Relaxed structures: Fm-3m LiCl(100) on P2/c InNbO4(010)

2 cells of LiCl(100) on 1 of InNbO4(010), with [010] along [100]; the film is strained by +1.4% and −4.7% in the plane and +1.5% along its normal. The learned potential PET-MAD placed the film on the substrate, for up to three pairs of terminations. DFT then relaxed up to 6 Å on each side of the interface, with the rest of the substrate held and the rest of the film rigid, and the same atoms of each slab alone.

The interface (16 Cl, 8 In, 16 Li, 8 Nb and 32 O atoms), relaxed in r2SCAN+rVV10:
80
Lattice="4.8492 0 0 0.092 5.1455 0 0 0 56" pbc="T T F"
O 3.589 0.301 7.105
O 1.299 2.284 7.107
In 4.914 3.867 7.691
Nb 2.443 1.291 8.199
O 3.533 2.829 8.763
O 1.451 4.896 8.763
O 3.486 0.286 9.903
O 1.409 2.29 9.903
Nb 2.494 3.861 10.392
In 0.023 1.287 11.142
O 3.738 3.071 11.548
O 1.246 4.646 11.547
O 3.691 0.507 12.886
O 1.204 2.065 12.886
In 0.069 3.859 13.258
Nb 2.448 1.286 14.065
O 3.522 2.887 14.51
O 1.465 4.831 14.51
O 3.476 0.314 15.685
O 1.419 2.259 15.685
Nb 2.494 3.859 16.13
In 0.023 1.286 16.937
O 3.737 3.08 17.309
O 1.25 4.638 17.309
O 3.691 0.507 18.67
O 1.204 2.065 18.67
In 0.069 3.859 19.041
Nb 2.448 1.286 19.849
O 3.522 2.887 20.294
O 1.465 4.831 20.294
O 3.476 0.314 21.468
O 1.419 2.259 21.468
Nb 2.494 3.859 21.914
In 0.023 1.286 22.721
O 3.737 3.08 23.092
O 1.25 4.638 23.092
O 3.692 0.506 24.441
O 1.199 2.066 24.441
In 0.072 3.861 24.821
Nb 2.449 1.29 25.608
O 3.52 2.882 26.056
O 1.468 4.842 26.06
O 3.509 0.282 27.222
O 1.388 2.298 27.224
Nb 2.493 3.863 27.708
In 4.871 1.29 28.423
O 3.624 2.907 28.85
O 1.368 4.821 28.853
Cl 3.704 0.148 30.845
Cl 1.198 2.445 30.847
Li 3.612 2.813 30.801
Li 1.381 4.928 30.808
Li 3.663 0.08 33.406
Li 1.236 2.526 33.404
Cl 3.668 2.618 33.409
Cl 1.323 5.127 33.409
Li 1.214 0.019 35.969
Cl 3.639 0.019 35.969
Cl 1.26 2.591 35.969
Li 3.685 2.591 35.969
Cl 1.214 0.019 38.549
Li 3.639 0.019 38.549
Li 1.26 2.591 38.549
Cl 3.685 2.591 38.549
Li 1.214 0.019 41.13
Cl 3.639 0.019 41.13
Cl 1.26 2.591 41.13
Li 3.685 2.591 41.13
Cl 1.214 0.019 43.71
Li 3.639 0.019 43.71
Li 1.26 2.591 43.71
Cl 3.685 2.591 43.71
Li 1.217 0.026 46.327
Cl 3.639 0.016 46.261
Cl 1.26 2.589 46.261
Li 3.688 2.599 46.327
Li 3.639 0.022 48.707
Li 1.26 2.595 48.707
Cl 1.214 0.016 48.895
Cl 3.685 2.589 48.895

The strained slab of Fm-3m LiCl(100) alone (16 Cl and 16 Li atoms), relaxed in r2SCAN+rVV10:
32
Lattice="4.8492 0 0 0.092 5.1455 0 0 0 32" pbc="T T F"
Cl 3.637 0.016 6.946
Cl 1.263 2.586 6.947
Li 1.216 0.032 7.138
Li 3.681 2.597 7.14
Li 3.641 0.02 9.498
Li 1.259 2.589 9.503
Cl 1.216 0.017 9.58
Cl 3.683 2.588 9.58
Li 1.214 0.019 12.128
Cl 3.639 0.019 12.128
Cl 1.26 2.591 12.128
Li 3.685 2.591 12.128
Cl 1.214 0.019 14.708
Li 3.639 0.019 14.708
Li 1.26 2.591 14.708
Cl 3.685 2.591 14.708
Li 1.214 0.019 17.288
Cl 3.639 0.019 17.288
Cl 1.26 2.591 17.288
Li 3.685 2.591 17.288
Cl 1.214 0.019 19.869
Li 3.639 0.019 19.869
Li 1.26 2.591 19.869
Cl 3.685 2.591 19.869
Cl 3.639 0.016 22.42
Cl 1.26 2.589 22.42
Li 1.217 0.026 22.486
Li 3.688 2.599 22.486
Li 3.639 0.022 24.865
Li 1.26 2.595 24.865
Cl 1.214 0.016 25.054
Cl 3.685 2.589 25.054
